Relaxed structures from a DFT study of gaseous PbOCl; name: chlorooxolead

They can include metastable forms and fragments. An ion may have rearranged or come apart. Learned potentials proposed many of the starting structures.

The neutral form of PbOCl (1 Cl, 1 O and 1 Pb atoms, doublet), relaxed in ωB97X-D3(BJ):
3
pbc="F F F"
Pb 0.312 0.919 0.373
O -1.491 -0.094 0.716
Cl 1.18 -0.826 -1.089

The cation of PbOCl (1 Cl, 1 O and 1 Pb atoms, charge +1, singlet), relaxed in ωB97X-D3(BJ):
3
pbc="F F F"
Pb 0.261 1.33 0.614
O -0.794 -0.423 0.165
Cl 0.534 -0.906 -0.778

The anion of PbOCl (1 Cl, 1 O and 1 Pb atoms, charge -1, singlet), relaxed in ωB97X-D3(BJ):
3
pbc="F F F"
Pb -0.297 0.366 0.822
O 1.348 1.113 0.121
Cl -1.051 -1.48 -0.943
